Relaxed structures: Pnma LaAsTe(101) on Fm-3m SrSe(100)

3 cells of LaAsTe(101) on 8 of SrSe(100), with [10-1] along [001]; the film is strained by −0.4% and −4.0% in the plane and +2.0% along its normal. The learned potential PET-MAD placed the film on the substrate, for up to three pairs of terminations. DFT then relaxed up to 6 Å on each side of the interface, with the rest of the substrate held and the rest of the film rigid, and the same atoms of each slab alone.

The interface (48 As, 48 La, 48 Se, 48 Sr and 48 Te atoms), relaxed in r2SCAN+rVV10:
240
Lattice="8.8405 8.8405 0 -8.8405 8.8405 0 0 0 57.6" pbc="T T F"
Se 0.001 0.004 7.157
Sr -2.209 2.214 7.238
Sr 2.212 2.214 7.238
Se -4.419 4.424 7.157
Se 0.001 4.425 7.157
Se 4.421 4.425 7.157
Sr -6.629 6.634 7.238
Sr -2.209 6.634 7.238
Sr 2.212 6.634 7.238
Sr 6.632 6.634 7.238
Se -4.419 8.845 7.157
Se 0.001 8.845 7.157
Se 4.421 8.845 7.157
Sr -2.209 11.054 7.238
Sr 2.212 11.054 7.238
Se 0.001 13.265 7.157
Sr 0.005 0.005 10.276
Se -2.21 2.214 10.301
Se 2.211 2.214 10.301
Sr -4.415 4.425 10.276
Sr 0.005 4.425 10.276
Sr 4.425 4.425 10.276
Se -6.63 6.634 10.301
Se -2.21 6.634 10.301
Se 2.211 6.634 10.301
Se 6.631 6.634 10.301
Sr -4.415 8.845 10.276
Sr 0.005 8.845 10.276
Sr 4.425 8.845 10.276
Se -2.21 11.054 10.301
Se 2.211 11.054 10.301
Sr 0.005 13.266 10.276
Se 0 0 13.412
Sr -2.21 2.21 13.412
Sr 2.21 2.21 13.412
Se -4.42 4.42 13.412
Se 0 4.42 13.412
Se 4.42 4.42 13.412
Sr -6.63 6.63 13.412
Sr -2.21 6.63 13.412
Sr 2.21 6.63 13.412
Sr 6.63 6.63 13.412
Se -4.42 8.841 13.412
Se 0 8.841 13.412
Se 4.42 8.841 13.412
Sr -2.21 11.051 13.412
Sr 2.21 11.051 13.412
Se 0 13.261 13.412
Sr 0 0 16.538
Se -2.21 2.21 16.538
Se 2.21 2.21 16.538
Sr -4.42 4.42 16.538
Sr 0 4.42 16.538
Sr 4.42 4.42 16.538
Se -6.63 6.63 16.538
Se -2.21 6.63 16.538
Se 2.21 6.63 16.538
Se 6.63 6.63 16.538
Sr -4.42 8.841 16.538
Sr 0 8.841 16.538
Sr 4.42 8.841 16.538
Se -2.21 11.051 16.538
Se 2.21 11.051 16.538
Sr 0 13.261 16.538
Se 0.014 13.269 19.515
Sr 6.613 6.616 19.61
Sr -6.562 6.695 19.631
Se -0.033 8.811 19.641
Se 4.441 8.856 19.641
Sr 2.202 11.027 19.609
Se -4.446 13.223 19.641
Sr 2.169 2.169 19.708
Sr -2.153 2.263 19.662
Se 0.052 4.469 19.74
Sr -2.248 6.585 19.708
Sr 2.223 6.639 19.684
Sr -2.193 11.064 19.67
Se 4.389 13.224 19.679
Se -0.033 17.646 19.677
Se -4.353 8.904 19.753
Sr 0.149 13.397 22.446
Se -6.518 6.739 22.632
Se 1.936 10.937 22.64
Se -2.314 15.18 22.639
Se -2.107 2.304 22.695
Sr -0.15 8.676 22.658
Sr 4.609 9.018 22.682
Sr -4.575 13.103 22.658
Se -2.269 6.569 22.805
Sr 8.797 8.804 22.849
Se -6.685 10.986 22.803
Se 2.381 6.793 22.943
Sr 4.39 13.209 22.852
Sr 0.034 4.446 23.113
Sr -4.392 8.864 23.116
Se -1.992 11.254 23.256
Te 6.603 8.169 25.592
La 0.571 10.917 25.62
Te 3.792 10.978 25.59
La -2.305 13.784 25.622
Te 0.831 14.048 25.576
La 3.259 7.636 25.884
Te 1.104 5.473 26.469
Te -1.515 8.685 26.498
Te -4.529 11.686 26.496
As 0.487 1.884 27.548
As -2.492 4.862 27.548
As -5.428 7.786 27.518
La 3.195 13.41 27.644
La 0.196 16.411 27.641
La 6.113 10.487 27.683
As -1.475 11.739 27.889
As 4.497 5.811 27.987
As 1.43 8.87 27.982
As 1.017 11.301 28.625
As -1.91 14.23 28.625
As 3.983 8.351 28.714
La 2.342 3.77 28.943
La -0.597 6.707 28.944
La -3.538 9.669 28.919
As -0.868 3.5 29.149
As -3.825 6.455 29.133
As -6.752 9.383 29.132
Te 1.226 14.441 29.94
Te 7.133 8.551 29.993
Te 4.177 11.505 29.994
Te 1.796 6.161 31.135
La 4.981 6.398 31.059
Te -1.151 9.108 31.135
La 2.035 9.345 31.059
Te -4.098 12.055 31.135
La -0.912 12.292 31.059
La -2.179 2.198 31.927
Te 1.007 2.432 31.856
La -5.125 5.145 31.927
Te -1.939 5.379 31.856
La -8.072 8.092 31.927
Te -4.886 8.326 31.856
Te 4.515 8.897 33.059
Te 1.568 11.844 33.059
Te -1.379 14.79 33.059
La 0.518 4.862 33.934
As 3.715 5.106 33.895
La -2.428 7.809 33.934
As 0.768 8.053 33.895
La -5.375 10.756 33.934
As -2.179 10.999 33.895
As 7.7 9.077 34.368
As 4.753 12.024 34.368
As 1.806 14.971 34.368
As -1.652 2.77 35.021
As -4.599 5.717 35.021
As -7.545 8.664 35.021
As 2.349 6.737 35.495
La 5.536 6.983 35.462
As -0.598 9.684 35.495
La 2.589 9.929 35.462
As -3.545 12.631 35.495
La -0.357 12.876 35.462
Te 1.54 2.944 36.334
Te -1.407 5.89 36.334
Te -4.354 8.837 36.334
La -0.61 0.807 37.467
La -3.556 3.754 37.467
La -6.503 6.701 37.467
Te 5.045 9.411 37.543
Te 2.098 12.358 37.543
Te -0.848 15.304 37.543
La 1.071 5.447 38.335
Te 4.257 5.681 38.264
La -1.876 8.394 38.335
Te 1.31 8.628 38.264
La -4.823 11.341 38.335
Te -1.637 11.575 38.264
Te -1.076 3.306 39.467
Te -4.023 6.252 39.467
Te -6.97 9.199 39.467
La 3.768 8.111 40.342
As 6.965 8.355 40.303
La 0.821 11.058 40.342
As 4.018 11.302 40.303
La -2.126 14.005 40.342
As 1.071 14.249 40.303
As 2.109 3.486 40.776
As -0.838 6.433 40.776
As -3.785 9.38 40.776
As 1.598 6.02 41.429
As -1.349 8.967 41.429
As -4.296 11.913 41.429
La -0.055 1.392 41.87
La -3.002 4.338 41.87
La -5.948 7.285 41.87
As 5.598 9.986 41.903
As 2.651 12.933 41.903
As -0.296 15.88 41.903
Te 4.789 6.193 42.742
Te 1.842 9.14 42.742
Te -1.105 12.087 42.742
La 2.64 4.057 43.875
La -0.307 7.004 43.875
La -3.254 9.95 43.875
Te -0.546 3.82 43.951
Te -3.493 6.766 43.951
Te -6.44 9.713 43.951
La 4.32 8.697 44.742
Te 7.506 8.931 44.671
La 1.373 11.644 44.742
Te 4.559 11.878 44.671
La -1.573 14.591 44.742
Te 1.613 14.825 44.671
Te 2.167 6.535 45.909
Te -0.78 9.481 45.909
Te -3.727 12.428 45.909
La -1.845 2.521 46.842
As 1.391 2.818 46.766
La -4.792 5.468 46.842
As -1.556 5.765 46.766
La -7.739 8.415 46.842
As -4.503 8.712 46.766
As 5.295 6.732 47.076
As 2.349 9.679 47.076
As -0.598 12.625 47.076
As 4.844 9.238 47.754
As 1.897 12.185 47.754
As -1.05 15.132 47.754
As -0.006 4.373 48.302
La 3.19 4.623 48.315
As -2.953 7.32 48.302
La 0.243 7.57 48.315
As -5.9 10.267 48.302
La -2.703 10.517 48.315
Te 8.001 9.41 49.22
Te 5.054 12.357 49.22
Te 2.108 15.304 49.22
La 5.829 7.279 49.885
La 2.882 10.225 49.885
La -0.065 13.172 49.885
Te 2.696 7.091 50.472
Te -0.251 10.038 50.472
Te -3.197 12.984 50.472

The strained slab of Pnma LaAsTe(101) alone (48 As, 48 La and 48 Te atoms), relaxed in r2SCAN+rVV10:
144
Lattice="8.8405 8.8405 0 -8.8405 8.8405 0 0 0 38.4" pbc="T T F"
Te 6.661 8.075 6.633
Te 3.714 11.021 6.633
Te 0.768 13.968 6.633
La 3.53 7.89 7.141
La 0.583 10.836 7.141
La -2.363 13.784 7.14
Te 1.397 5.751 7.919
Te -1.551 8.698 7.918
Te -4.497 11.646 7.92
As 0.493 1.907 8.803
As -2.453 4.854 8.803
As -5.401 7.801 8.803
La 6.12 10.48 8.835
La 3.173 13.427 8.835
La 0.226 16.374 8.835
As 4.451 5.863 9.304
As 1.505 8.81 9.305
As -1.442 11.757 9.305
As 4.021 8.378 9.995
As 1.074 11.325 9.995
As -1.873 14.271 9.995
La 2.351 3.759 10.29
La -0.595 6.706 10.289
La -3.542 9.653 10.289
As -0.885 3.472 10.401
As -3.832 6.419 10.401
As -6.779 9.366 10.401
Te 7.168 8.582 11.223
Te 4.221 11.529 11.223
Te 1.274 14.475 11.223
Te 1.828 6.182 12.437
La 5.014 6.419 12.361
Te -1.119 9.128 12.437
La 2.067 9.366 12.361
Te -4.065 12.075 12.437
La -0.88 12.312 12.361
La -2.146 2.218 13.228
Te 1.04 2.452 13.157
La -5.093 5.165 13.228
Te -1.907 5.399 13.157
La -8.04 8.112 13.228
Te -4.854 8.346 13.157
Te 4.548 8.917 14.36
Te 1.601 11.864 14.36
Te -1.346 14.811 14.36
La 0.551 4.882 15.236
As 3.748 5.126 15.197
La -2.396 7.829 15.236
As 0.801 8.073 15.197
La -5.343 10.776 15.236
As -2.146 11.02 15.197
As 7.732 9.098 15.67
As 4.786 12.044 15.67
As 1.839 14.991 15.67
As -1.619 2.791 16.323
As -4.566 5.737 16.323
As -7.513 8.684 16.323
As 2.381 6.757 16.796
La 5.569 7.003 16.764
As -0.566 9.704 16.796
La 2.622 9.95 16.764
As -3.512 12.651 16.796
La -0.325 12.897 16.764
Te 1.572 2.964 17.635
Te -1.374 5.911 17.635
Te -4.321 8.857 17.635
La -0.577 0.828 18.768
La -3.524 3.774 18.768
La -6.47 6.721 18.768
Te 5.078 9.431 18.845
Te 2.131 12.378 18.845
Te -0.816 15.325 18.845
La 1.104 5.468 19.636
Te 4.29 5.702 19.565
La -1.843 8.415 19.636
Te 1.343 8.649 19.565
La -4.79 11.361 19.636
Te -1.604 11.595 19.565
Te -1.044 3.326 20.768
Te -3.99 6.273 20.768
Te -6.937 9.22 20.768
La 3.801 8.132 21.644
As 6.997 8.376 21.604
La 0.854 11.079 21.644
As 4.05 11.322 21.604
La -2.093 14.025 21.644
As 1.103 14.269 21.604
As 2.141 3.506 22.078
As -0.805 6.453 22.078
As -3.752 9.4 22.078
As 1.63 6.04 22.731
As -1.317 8.987 22.731
As -4.263 11.934 22.731
La -0.022 1.412 23.172
La -2.969 4.359 23.172
La -5.916 7.306 23.172
As 5.631 10.007 23.204
As 2.684 12.954 23.204
As -0.263 15.9 23.204
Te 4.822 6.213 24.043
Te 1.875 9.16 24.043
Te -1.072 12.107 24.043
La 2.673 4.077 25.176
La -0.274 7.024 25.176
La -3.221 9.971 25.176
Te -0.513 3.84 25.253
Te -3.46 6.787 25.253
Te -6.407 9.734 25.253
La 4.353 8.717 26.044
Te 7.539 8.951 25.973
La 1.406 11.664 26.044
Te 4.592 11.898 25.973
La -1.541 14.611 26.044
Te 1.645 14.845 25.973
Te 2.199 6.555 27.21
Te -0.747 9.502 27.21
Te -3.694 12.448 27.21
La -1.812 2.541 28.143
As 1.423 2.838 28.068
La -4.759 5.488 28.143
As -1.524 5.785 28.068
La -7.706 8.435 28.143
As -4.47 8.732 28.068
As 5.328 6.752 28.377
As 2.381 9.699 28.377
As -0.566 12.646 28.377
As 4.877 9.259 29.056
As 1.93 12.206 29.056
As -1.017 15.152 29.056
As 0.026 4.394 29.603
La 3.223 4.644 29.617
As -2.92 7.341 29.603
La 0.276 7.591 29.617
As -5.867 10.287 29.603
La -2.671 10.537 29.617
Te 8.034 9.431 30.522
Te 5.087 12.377 30.522
Te 2.14 15.324 30.522
La 5.861 7.299 31.186
La 2.915 10.246 31.186
La -0.032 13.193 31.186
Te 2.729 7.111 31.774
Te -0.218 10.058 31.774
Te -3.165 13.005 31.774
